Relaxed structures from a DFT study of B on Si's site next to interstitial Cr in Si (Fd-3m)

They can include metastable forms and reference structures, such as a clean host or a free molecule. Learned potentials proposed many of the starting structures, and made any amorphous part.

A periodic cell (BCrSi255, charge +1, net moment 4 μB), relaxed in HSE06:
257
Lattice="-10.8781 10.8781 10.8781 10.8781 -10.8781 10.8781 10.8781 10.8781 -10.8781" pbc="T T T"
Si 9.517 9.517 -9.516
Si 12.238 9.516 -6.799
Si 9.516 12.238 -6.799
Si 5.458 5.45 -5.451
Si 8.163 8.162 -5.442
Si 5.441 10.877 -5.438
Si 14.953 4.094 -4.064
Si 6.808 6.805 -4.077
Si 12.239 6.798 -4.08
Si 9.522 9.52 -4.08
Si 6.804 12.238 -4.076
Si 4.133 4.116 -4.043
Si 5.458 2.706 -2.706
Si 10.879 2.721 -2.718
Si 16.315 2.726 -2.717
Si 2.711 5.442 -2.712
Si 8.162 5.437 -2.722
Si 13.598 5.464 -2.696
Si 5.439 8.16 -2.723
Si 10.878 8.157 -2.724
Si 8.169 10.879 -2.713
Si 5.434 13.597 -2.726
Si 4.078 1.36 -1.355
Si 14.956 1.361 -1.359
Si 1.358 4.074 -1.356
Si 6.808 4.081 -1.353
Si 12.238 4.084 -1.357
Si 4.084 6.801 -1.358
Si 9.521 6.797 -1.364
Si 6.799 9.52 -1.362
Si 12.239 9.51 -1.363
Si 4.077 12.238 -1.363
Si 6.792 14.959 -1.37
Si 0 0 0.005
Si 5.441 -0.001 0.002
Si 16.315 0.001 0.001
Si 2.719 2.719 0.005
Si 8.165 2.719 0.005
Si 13.598 2.723 0.002
Si 5.44 5.437 0.001
Si 10.879 5.443 0.001
Si 2.718 8.158 -0.001
Si 8.154 8.153 -0.009
Si 5.436 10.877 -0.003
Si 2.718 13.602 -0.008
Si 8.145 13.584 -0.019
Si 0.002 16.315 0.001
Si 5.437 16.315 -0.002
Si 9.517 9.514 1.343
Si 4.079 -1.358 1.361
Si 9.52 -1.362 1.36
Si 14.955 -1.361 1.362
Si 1.354 1.364 1.365
Si 6.802 1.36 1.361
Si 12.237 1.36 1.358
Si 17.676 1.361 1.36
Si 4.081 4.079 1.362
Si 9.523 4.083 1.362
Si 14.955 4.086 1.362
Si 1.359 6.797 1.358
Si 6.8 6.8 1.36
Si 12.241 6.81 1.354
Si 4.077 9.52 1.36
Si 1.359 12.238 1.353
Si 6.793 12.239 1.36
Si -1.36 14.954 1.359
Si 4.076 14.957 1.357
Si 1.359 17.677 1.36
Si 5.439 -2.72 2.721
Si 10.881 -2.723 2.722
Si 2.719 0.003 2.721
Si 8.161 -0.002 2.721
Si 13.594 0 2.722
Si 19.033 -0.001 2.719
Si -0.011 2.728 2.72
Si 5.447 2.724 2.721
Si 10.88 2.72 2.72
Si 16.315 2.723 2.719
Si 2.719 5.438 2.719
Si 13.596 5.45 2.72
Si 8.174 5.456 2.719
Si -0.001 8.158 2.717
Si 5.437 8.158 2.716
Si 10.903 8.198 2.705
Si 2.717 10.881 2.72
Si 8.156 10.865 2.704
Si 0.001 13.595 2.717
Si 5.433 13.597 2.72
Si 2.719 16.317 2.72
Si -0.003 19.032 2.721
Si 4.08 -4.081 4.079
Si 6.804 -1.366 4.08
Si 12.232 -1.359 4.084
Si 17.674 -1.364 4.079
Si 4.086 1.36 4.079
Si 9.52 1.36 4.079
Si 14.959 1.36 4.08
Si 1.36 4.077 4.079
Si 6.81 4.089 4.079
Si 12.241 4.083 4.076
Si -1.36 6.798 4.078
Si 4.079 6.798 4.079
Si 9.546 6.825 4.077
Si -4.077 9.51 4.077
Si 1.359 9.516 4.079
Si 6.794 9.52 4.078
Si -1.358 12.235 4.075
Si 4.074 12.243 4.084
Si 9.51 12.23 4.066
Si 1.359 14.956 4.079
Si 6.795 14.952 4.081
Si -1.365 17.669 4.079
Si 5.438 -5.438 5.446
Si 2.721 -2.72 5.44
Si 8.161 -2.728 5.445
Si 13.595 -2.723 5.436
Si 0.001 0.001 5.437
Si 5.443 -0.004 5.44
Si 10.869 -0.002 5.448
Si -2.722 2.721 5.437
Si 2.721 2.717 5.437
Si 8.162 2.721 5.438
Si 13.597 2.72 5.436
Si 0 5.437 5.437
Si 5.437 5.437 5.437
Si 10.883 5.445 5.434
Si 8.148 8.148 5.429
Si -2.716 8.157 5.439
Si 2.718 8.154 5.441
Si 0.001 10.879 5.437
Si 5.433 10.878 5.438
Si -2.716 13.595 5.436
Si 2.719 13.606 5.449
Si 0.001 16.315 5.438
Si 10.862 10.789 5.454
Si 9.508 -6.805 6.809
Si 6.794 -4.077 6.806
Si 12.237 -4.09 6.789
Si 4.079 -1.36 6.8
Si 9.504 -1.36 6.812
Si 14.956 -1.362 6.796
Si 1.363 1.357 6.797
Si 6.801 1.359 6.798
Si 12.238 1.36 6.797
Si -1.359 4.077 6.797
Si 4.079 4.076 6.798
Si 9.523 4.083 6.794
Si 14.954 4.083 6.793
Si -4.076 6.797 6.796
Si 1.359 6.791 6.804
Si 6.795 6.793 6.8
Si 12.24 6.825 6.771
Si -6.782 9.514 6.799
Si -1.359 9.52 6.795
Si 4.076 9.517 6.799
Si 9.485 9.479 6.832
Si -4.089 12.237 6.777
Si 1.359 12.238 6.801
Si 6.792 12.238 6.797
Si -1.358 14.955 6.797
Si 13.597 5.456 8.142
Si -2.727 10.879 8.148
Si 8.151 -5.436 8.165
Si 5.434 -2.714 8.17
Si 10.871 -2.728 8.155
Si 2.719 -0.001 8.161
Si 8.136 -0.002 8.181
Si 13.596 -0.002 8.156
Si 0.003 2.717 8.154
Si 5.442 2.718 8.155
Si 10.879 2.721 8.155
Si -2.718 5.437 8.155
Si 2.72 5.426 8.167
Si 8.161 5.437 8.155
Si 10.888 8.148 8.169
Si -5.431 8.153 8.162
Si 0.002 8.162 8.154
Si 5.437 8.158 8.157
Si -8.143 10.865 8.16
Si 2.719 10.877 8.161
Si 8.15 10.89 8.167
Si 9.52 -9.519 9.525
Si 6.792 -6.793 9.525
Si 9.51 -4.077 9.523
Si 12.237 -1.366 9.512
Si -1.338 1.359 9.528
Si 4.087 1.356 9.516
Si 9.519 1.359 9.515
Si 1.362 4.056 9.53
Si 6.803 4.075 9.513
Si 12.238 4.089 9.507
Si -6.799 6.8 9.516
Si -1.362 6.805 9.509
Si 4.079 6.795 9.517
Si 9.516 6.793 9.522
Si -9.518 9.52 9.523
Si -4.077 9.52 9.517
Si 1.36 9.514 9.521
Si 6.795 9.514 9.521
Si -1.363 12.238 9.513
Si 4.072 -4.041 9.555
Si 6.761 -1.352 9.555
Si 8.155 -8.153 10.88
Si 5.433 -5.427 10.884
Si 10.871 -5.438 10.878
Si 2.724 -2.659 10.933
Si 8.147 -2.714 10.883
Si 0.022 -0.01 10.891
Si 5.382 -0.001 10.935
Si 10.877 -0.004 10.874
Si 2.729 2.693 10.893
Si 8.162 2.718 10.875
Si 5.447 5.439 10.87
Si 0.011 5.45 10.858
Si -8.156 8.158 10.88
Si -2.717 8.16 10.877
Si 2.722 8.153 10.881
Si 8.16 8.158 10.879
Si -0.002 10.877 10.876
Si 9.503 -6.784 12.242
Si 6.762 -4.041 12.245
Si 9.516 -1.36 12.237
Si 6.801 1.356 12.23
Si -1.396 4.116 12.184
Si 4.095 4.066 12.222
Si -4.082 6.801 12.233
Si 1.361 6.791 12.244
Si 6.799 6.795 12.237
Si 1.498 1.217 12.273
Si 3.921 -1.201 12.395
Si -0.033 2.717 13.478
Si 8.134 -5.415 13.597
Si 5.383 -2.659 13.593
B 2.73 0.026 13.588
Si 8.156 -0.001 13.597
Si 5.424 2.693 13.587
Si -2.727 5.442 13.606
Si 2.734 5.414 13.583
Si 8.15 5.426 13.596
Si 5.436 8.153 13.595
Si 1.491 -1.286 14.826
Si 4.045 1.218 14.819
Cr 1.445 1.316 14.872
Si 1.37 4.045 14.947
Si 6.796 -6.795 14.956
Si 4.084 -4.069 14.954
Si 6.787 4.056 14.955
Si -1.351 6.789 14.958
Si 4.073 6.791 14.956
Si 5.437 -5.435 16.316
Si 2.733 -2.68 16.292
Si 5.426 -0.01 16.294
Si -2.718 2.717 16.321
Si 2.84 2.717 16.35
Si -0.003 5.407 16.32
Si 1.372 1.352 17.684
Si -0.004 2.717 19.034

A periodic cell (BCrSi255, net moment 5 μB), relaxed in HSE06:
257
Lattice="-10.8781 10.8781 10.8781 10.8781 -10.8781 10.8781 10.8781 10.8781 -10.8781" pbc="T T T"
Si 9.518 9.518 -9.518
Si 8.158 10.879 -8.159
Si 6.799 9.518 -6.799
Si 12.236 9.516 -6.798
Si 5.452 5.448 -5.447
Si 10.877 5.437 -5.439
Si 8.162 8.162 -5.439
Si 5.443 10.879 -5.436
Si 4.12 4.105 -4.053
Si 14.954 4.093 -4.065
Si 6.805 6.804 -4.079
Si 12.237 6.798 -4.078
Si 4.079 9.519 -4.079
Si 9.522 9.52 -4.077
Si 6.806 12.237 -4.073
Si 5.452 2.711 -2.71
Si 10.877 2.72 -2.721
Si 16.318 2.724 -2.718
Si 8.161 5.438 -2.72
Si 13.599 5.461 -2.698
Si 5.44 8.16 -2.72
Si 10.88 8.158 -2.72
Si 2.718 10.878 -2.72
Si 8.172 10.88 -2.707
Si 5.435 13.597 -2.724
Si 14.958 1.361 -1.36
Si 6.805 4.08 -1.355
Si 12.237 4.08 -1.361
Si 4.081 6.8 -1.358
Si 9.52 6.797 -1.361
Si 6.802 9.519 -1.359
Si 12.238 9.51 -1.355
Si 4.079 12.238 -1.36
Si 6.793 14.958 -1.367
Si 0 0.001 0
Si 5.438 0 -0.001
Si 16.316 0 0.001
Si 2.718 2.719 0
Si 8.162 2.719 0.003
Si 13.598 2.722 0
Si 5.44 5.439 0.001
Si 10.88 5.438 -0.001
Si 2.718 8.159 0.001
Si 8.161 8.157 -0.001
Si 5.44 10.878 0
Si 2.718 13.601 -0.005
Si 8.149 13.589 -0.014
Si 0 16.313 0.003
Si 5.437 16.317 -0.002
Si 4.077 -1.358 1.36
Si 9.518 -1.36 1.359
Si 14.955 -1.36 1.361
Si 1.354 1.365 1.361
Si 6.798 1.36 1.359
Si 12.236 1.36 1.357
Si 17.677 1.361 1.359
Si 4.079 4.079 1.36
Si 9.522 4.081 1.361
Si 14.955 4.084 1.361
Si 1.358 6.798 1.359
Si 6.802 6.8 1.36
Si 12.238 6.803 1.352
Si 4.079 9.52 1.362
Si 9.528 9.513 1.354
Si 1.359 12.239 1.357
Si 6.8 12.236 1.363
Si -1.362 14.953 1.361
Si 4.078 14.957 1.359
Si 1.359 17.677 1.359
Si 5.438 -2.719 2.72
Si 10.878 -2.719 2.72
Si 16.316 -2.721 2.719
Si 2.716 0.003 2.72
Si 8.158 -0.001 2.72
Si 13.595 0.001 2.722
Si -0.009 2.728 2.719
Si 5.443 2.723 2.72
Si 10.88 2.72 2.72
Si 16.316 2.722 2.718
Si 2.718 5.439 2.719
Si 13.597 5.448 2.719
Si 8.172 5.451 2.721
Si -0.003 8.159 2.718
Si 5.439 8.159 2.719
Si 10.911 8.185 2.715
Si 2.718 10.881 2.722
Si 8.168 10.872 2.713
Si -0.001 13.595 2.72
Si 5.438 13.597 2.72
Si 2.719 16.317 2.72
Si -0.004 19.032 2.72
Si 4.08 -4.08 4.081
Si 9.521 -4.08 4.082
Si 6.799 -1.361 4.081
Si 12.233 -1.358 4.084
Si -1.36 1.36 4.08
Si 4.081 1.361 4.08
Si 9.519 1.36 4.079
Si 14.959 1.36 4.08
Si -4.079 4.08 4.079
Si 1.359 4.078 4.08
Si 6.806 4.086 4.079
Si 12.241 4.082 4.076
Si -1.361 6.798 4.079
Si 4.079 6.799 4.079
Si 9.542 6.818 4.075
Si 1.359 9.516 4.08
Si 6.8 9.521 4.078
Si -1.363 12.235 4.076
Si 4.077 12.243 4.084
Si 1.359 14.957 4.079
Si 6.799 14.954 4.082
Si -1.367 17.669 4.079
Si 5.44 -5.438 5.444
Si 2.72 -2.72 5.441
Si 8.157 -2.721 5.444
Si 13.596 -2.719 5.439
Si 0.002 0.001 5.44
Si 5.438 -0.001 5.441
Si 10.869 -0.001 5.447
Si -2.719 2.72 5.439
Si 2.718 2.717 5.44
Si 8.16 2.72 5.439
Si 13.596 2.72 5.437
Si -5.439 5.438 5.437
Si -0.001 5.437 5.439
Si 5.435 5.435 5.439
Si 10.88 5.441 5.436
Si 8.149 8.145 5.431
Si -2.72 8.158 5.437
Si 2.718 8.154 5.442
Si -0.001 10.879 5.437
Si 5.438 10.879 5.439
Si -2.723 13.595 5.436
Si 2.72 13.606 5.448
Si 10.865 10.776 5.451
Si 9.516 -6.797 6.8
Si 6.794 -4.075 6.806
Si 12.235 -4.08 6.795
Si 4.077 -1.358 6.804
Si 9.504 -1.357 6.813
Si 1.362 1.356 6.802
Si 6.799 1.36 6.8
Si 12.237 1.36 6.798
Si -1.358 4.077 6.801
Si 4.077 4.075 6.801
Si 9.52 4.081 6.796
Si 14.955 4.081 6.795
Si -4.078 6.797 6.796
Si 1.36 6.791 6.805
Si 6.793 6.792 6.8
Si 12.241 6.818 6.774
Si -1.362 9.52 6.795
Si 4.078 9.518 6.799
Si 9.492 9.477 6.825
Si -4.099 12.234 6.774
Si 1.359 12.238 6.798
Si 6.799 12.241 6.795
Si -1.362 14.955 6.796
Si 13.595 5.451 8.145
Si -2.732 10.88 8.145
Si 8.156 -5.437 8.161
Si 13.591 -5.436 8.162
Si 5.434 -2.715 8.17
Si 10.873 -2.721 8.16
Si 2.719 0 8.167
Si 8.136 -0.002 8.18
Si 0.002 2.717 8.161
Si 5.44 2.717 8.158
Si 10.877 2.72 8.157
Si -2.719 5.438 8.156
Si 2.717 5.425 8.171
Si 8.159 5.436 8.158
Si 10.886 8.145 8.168
Si -5.438 8.157 8.156
Si 0 8.162 8.154
Si 5.437 8.157 8.158
Si 2.719 10.879 8.159
Si 8.155 10.884 8.162
Si 9.521 -9.516 9.518
Si 6.794 -6.792 9.523
Si 12.235 -6.802 9.517
Si 9.51 -4.075 9.523
Si 12.236 -1.361 9.518
Si -1.336 1.356 9.538
Si 4.087 1.359 9.523
Si 9.517 1.36 9.518
Si 1.363 4.054 9.538
Si 6.8 4.077 9.517
Si 12.238 4.086 9.51
Si -6.8 6.8 9.515
Si -1.361 6.804 9.511
Si 4.078 6.795 9.52
Si 9.517 6.792 9.523
Si -9.517 9.522 9.517
Si -4.081 9.519 9.515
Si 1.359 9.518 9.518
Si 6.797 9.515 9.52
Si -6.803 12.236 9.517
Si -1.367 12.237 9.51
Si 4.07 -4.043 9.554
Si 6.762 -1.351 9.554
Si 8.157 -8.154 10.877
Si 5.434 -5.428 10.883
Si 10.873 -5.438 10.877
Si 2.727 -2.662 10.935
Si 8.146 -2.715 10.883
Si 0.033 -0.004 10.905
Si 5.381 -0.008 10.935
Si 10.875 -0.001 10.878
Si 2.723 2.686 10.905
Si 8.158 2.717 10.877
Si 0.008 5.448 10.864
Si 5.44 5.436 10.877
Si -8.159 8.159 10.877
Si -2.72 8.16 10.876
Si 2.719 8.157 10.879
Si 8.158 8.157 10.88
Si -0.004 10.879 10.874
Si 9.504 -6.785 12.24
Si 6.762 -4.043 12.247
Si 9.513 -1.358 12.239
Si 6.793 1.359 12.23
Si -1.386 4.105 12.197
Si 4.084 4.069 12.232
Si -4.081 6.8 12.235
Si 1.361 6.797 12.241
Si 6.797 6.795 12.238
Si 1.506 1.213 12.296
Si 3.922 -1.203 12.395
Si -0.013 2.732 13.495
Si 8.136 -5.417 13.596
Si 5.381 -2.662 13.59
B 2.73 -0.011 13.587
Si 8.149 0 13.597
Si 5.412 2.686 13.594
Si -2.723 5.442 13.604
Si 2.725 5.429 13.591
Si 8.146 5.425 13.599
Si 1.505 -1.301 14.811
Si 4.02 1.213 14.811
Cr 1.432 1.286 14.884
Si 4.087 -4.075 14.957
Si 6.793 -1.368 14.957
Si -1.352 1.354 14.952
Si 1.365 4.071 14.952
Si 6.779 4.054 14.953
Si 4.075 6.797 14.956
Si 2.723 -2.693 16.284
Si 5.412 -0.004 16.284
Si -2.71 2.717 16.315
Si 2.821 2.732 16.33
Si 0.001 5.428 16.315
Si 4.084 -1.365 17.667
Si 1.365 1.354 17.668
Si 2.725 -0.007 19.027
Si 0.001 2.717 19.026

A periodic cell (BCrSi255, charge +1, net moment 4 μB), relaxed in DD-r2SCAN (8.5% exact exchange):
257
Lattice="-10.8755 10.8755 10.8755 10.8755 -10.8755 10.8755 10.8755 10.8755 -10.8755" pbc="T T T"
Si 9.515 9.514 -9.514
Si 12.235 9.514 -6.797
Si 9.513 12.235 -6.797
Si 5.456 5.448 -5.448
Si 8.16 8.159 -5.44
Si 5.44 10.874 -5.436
Si 14.949 4.092 -4.063
Si 6.806 6.803 -4.076
Si 12.236 6.797 -4.079
Si 9.519 9.518 -4.079
Si 6.802 12.235 -4.075
Si 4.128 4.111 -4.047
Si 5.455 2.706 -2.707
Si 10.877 2.72 -2.717
Si 16.311 2.725 -2.716
Si 2.711 5.44 -2.712
Si 8.16 5.435 -2.721
Si 13.594 5.461 -2.696
Si 5.438 8.157 -2.722
Si 10.875 8.155 -2.723
Si 8.167 10.876 -2.712
Si 5.433 13.594 -2.725
Si 4.077 1.36 -1.355
Si 14.953 1.36 -1.358
Si 1.357 4.073 -1.357
Si 6.805 4.08 -1.354
Si 12.235 4.082 -1.357
Si 4.083 6.799 -1.358
Si 9.518 6.795 -1.363
Si 6.797 9.518 -1.362
Si 12.236 9.508 -1.361
Si 4.077 12.235 -1.363
Si 6.791 14.956 -1.368
Si 0 0 0.005
Si 5.44 -0.001 0.002
Si 16.311 0.001 0.001
Si 2.718 2.718 0.005
Si 8.162 2.718 0.004
Si 13.595 2.722 0.002
Si 5.439 5.435 0.001
Si 10.876 5.442 0.001
Si 2.717 8.156 -0.001
Si 8.152 8.151 -0.009
Si 5.435 10.874 -0.002
Si 2.717 13.598 -0.008
Si 8.144 13.581 -0.017
Si 0.001 16.311 0.001
Si 5.436 16.311 -0.001
Si 9.514 9.512 1.343
Si 4.078 -1.358 1.361
Si 9.518 -1.362 1.36
Si 14.951 -1.361 1.362
Si 1.354 1.364 1.364
Si 6.8 1.359 1.361
Si 12.234 1.36 1.358
Si 17.671 1.36 1.36
Si 4.08 4.078 1.362
Si 9.521 4.082 1.362
Si 14.951 4.084 1.362
Si 1.359 6.795 1.358
Si 6.799 6.798 1.359
Si 12.238 6.808 1.354
Si 4.076 9.518 1.36
Si 1.359 12.235 1.353
Si 6.792 12.235 1.36
Si -1.359 14.95 1.359
Si 4.076 14.954 1.357
Si 1.359 17.672 1.36
Si 5.438 -2.72 2.72
Si 10.878 -2.723 2.721
Si 2.718 0.003 2.721
Si 8.159 -0.002 2.72
Si 13.591 0 2.722
Si 19.029 -0.001 2.719
Si -0.01 2.727 2.719
Si 5.445 2.723 2.72
Si 10.878 2.72 2.72
Si 16.311 2.722 2.718
Si 2.718 5.437 2.719
Si 13.593 5.448 2.72
Si 8.172 5.454 2.719
Si -0.001 8.156 2.717
Si 5.436 8.156 2.716
Si 10.9 8.195 2.705
Si 2.717 10.878 2.719
Si 8.155 10.862 2.704
Si 0.001 13.592 2.717
Si 5.433 13.593 2.72
Si 2.719 16.312 2.719
Si -0.003 19.028 2.72
Si 4.079 -4.08 4.079
Si 6.802 -1.365 4.079
Si 12.23 -1.359 4.083
Si 17.67 -1.363 4.078
Si 4.085 1.359 4.079
Si 9.517 1.36 4.078
Si 14.955 1.36 4.079
Si 1.36 4.076 4.078
Si 6.808 4.087 4.078
Si 12.238 4.081 4.075
Si -1.359 6.797 4.077
Si 4.078 6.797 4.078
Si 9.542 6.823 4.076
Si -4.076 9.508 4.077
Si 1.359 9.514 4.078
Si 6.793 9.518 4.077
Si -1.358 12.232 4.074
Si 4.073 12.239 4.083
Si 9.511 12.227 4.065
Si 6.794 14.948 4.08
Si 1.359 14.952 4.078
Si -1.365 17.664 4.078
Si 5.438 -5.438 5.444
Si 2.72 -2.72 5.439
Si 8.159 -2.727 5.444
Si 13.592 -2.723 5.435
Si 0.001 0.001 5.436
Si 5.442 -0.004 5.439
Si 10.867 -0.002 5.446
Si -2.721 2.72 5.436
Si 2.721 2.716 5.436
Si 8.16 2.72 5.437
Si 13.593 2.72 5.435
Si 0 5.436 5.437
Si 5.437 5.436 5.436
Si 10.881 5.444 5.432
Si 8.147 8.147 5.428
Si -2.715 8.155 5.438
Si 2.717 8.152 5.44
Si 10.863 10.79 5.45
Si 0.001 10.876 5.436
Si 5.432 10.875 5.437
Si -2.716 13.592 5.434
Si 2.718 13.602 5.448
Si 0.001 16.311 5.437
Si 9.506 -6.803 6.807
Si 6.792 -4.076 6.805
Si 12.234 -4.089 6.788
Si 4.078 -1.359 6.799
Si 9.502 -1.36 6.81
Si 14.953 -1.362 6.795
Si 1.363 1.356 6.796
Si 6.799 1.358 6.797
Si 12.235 1.359 6.795
Si -1.358 4.076 6.796
Si 4.079 4.075 6.797
Si 9.52 4.082 6.793
Si 14.951 4.082 6.792
Si -4.075 6.795 6.795
Si 1.359 6.789 6.802
Si 6.794 6.792 6.799
Si 12.237 6.823 6.77
Si -6.78 9.512 6.798
Si -1.359 9.518 6.794
Si 4.075 9.514 6.798
Si 9.486 9.48 6.827
Si -4.089 12.234 6.776
Si 1.359 12.235 6.799
Si 6.791 12.234 6.795
Si -1.358 14.951 6.795
Si 13.594 5.454 8.141
Si -2.726 10.876 8.146
Si 8.149 -5.435 8.163
Si 5.433 -2.714 8.168
Si 10.869 -2.727 8.154
Si 2.719 -0.001 8.159
Si 8.134 -0.002 8.179
Si 13.592 -0.002 8.154
Si 0.003 2.716 8.153
Si 5.44 2.717 8.153
Si 10.876 2.72 8.153
Si -2.717 5.435 8.153
Si 2.72 5.425 8.165
Si 8.159 5.436 8.153
Si 10.885 8.147 8.166
Si -5.429 8.151 8.16
Si 0.002 8.159 8.153
Si 5.436 8.156 8.155
Si -8.142 10.863 8.157
Si 2.719 10.874 8.159
Si 8.149 10.887 8.164
Si 9.518 -9.516 9.522
Si 6.79 -6.792 9.523
Si 9.508 -4.076 9.52
Si 12.234 -1.365 9.51
Si -1.338 1.358 9.526
Si 4.085 1.356 9.515
Si 9.516 1.358 9.513
Si 1.362 4.055 9.528
Si 6.802 4.074 9.511
Si 12.235 4.087 9.505
Si -6.797 6.798 9.514
Si -1.362 6.803 9.507
Si 4.078 6.793 9.515
Si 9.514 6.792 9.519
Si -9.515 9.518 9.52
Si -4.076 9.518 9.515
Si 1.359 9.512 9.519
Si 6.794 9.512 9.519
Si -1.363 12.235 9.511
Si 4.071 -4.041 9.552
Si 6.76 -1.353 9.553
Si 8.153 -8.151 10.877
Si 5.431 -5.426 10.882
Si 10.869 -5.438 10.875
Si 2.723 -2.659 10.929
Si 8.145 -2.714 10.88
Si 0.022 -0.009 10.89
Si 5.382 -0.001 10.931
Si 10.874 -0.004 10.871
Si 2.728 2.692 10.892
Si 8.16 2.717 10.873
Si 0.01 5.448 10.857
Si 5.446 5.437 10.867
Si -8.154 8.156 10.877
Si -2.716 8.157 10.875
Si 2.722 8.151 10.878
Si 8.158 8.156 10.877
Si -0.002 10.874 10.873
Si 9.501 -6.783 12.239
Si 6.761 -4.041 12.242
Si 9.514 -1.359 12.234
Si 6.798 1.356 12.228
Si -1.391 4.111 12.185
Si 4.094 4.066 12.219
Si -4.08 6.798 12.23
Si 1.36 6.789 12.24
Si 6.798 6.793 12.234
Si 1.495 1.219 12.273
Si 3.921 -1.203 12.392
Si -0.03 2.715 13.482
Si 8.133 -5.414 13.594
Si 5.384 -2.659 13.59
B 2.73 0.025 13.584
Si 8.154 -0.001 13.594
Si 5.421 2.692 13.585
Si -2.726 5.44 13.602
Si 2.733 5.414 13.58
Si 8.148 5.425 13.593
Si 5.435 8.151 13.591
Si 1.487 -1.286 14.826
Si 4.04 1.22 14.818
Cr 1.45 1.31 14.864
Si 1.37 4.045 14.943
Si 6.794 -6.793 14.953
Si 4.083 -4.068 14.95
Si 6.785 4.055 14.951
Si -1.351 6.787 14.954
Si 4.073 6.789 14.953
Si 5.436 -5.434 16.312
Si 2.733 -2.68 16.288
Si 5.424 -0.009 16.29
Si -2.716 2.715 16.316
Si 2.831 2.715 16.343
Si -0.004 5.406 16.316
Si 1.372 1.351 17.677
Si -0.003 2.715 19.028
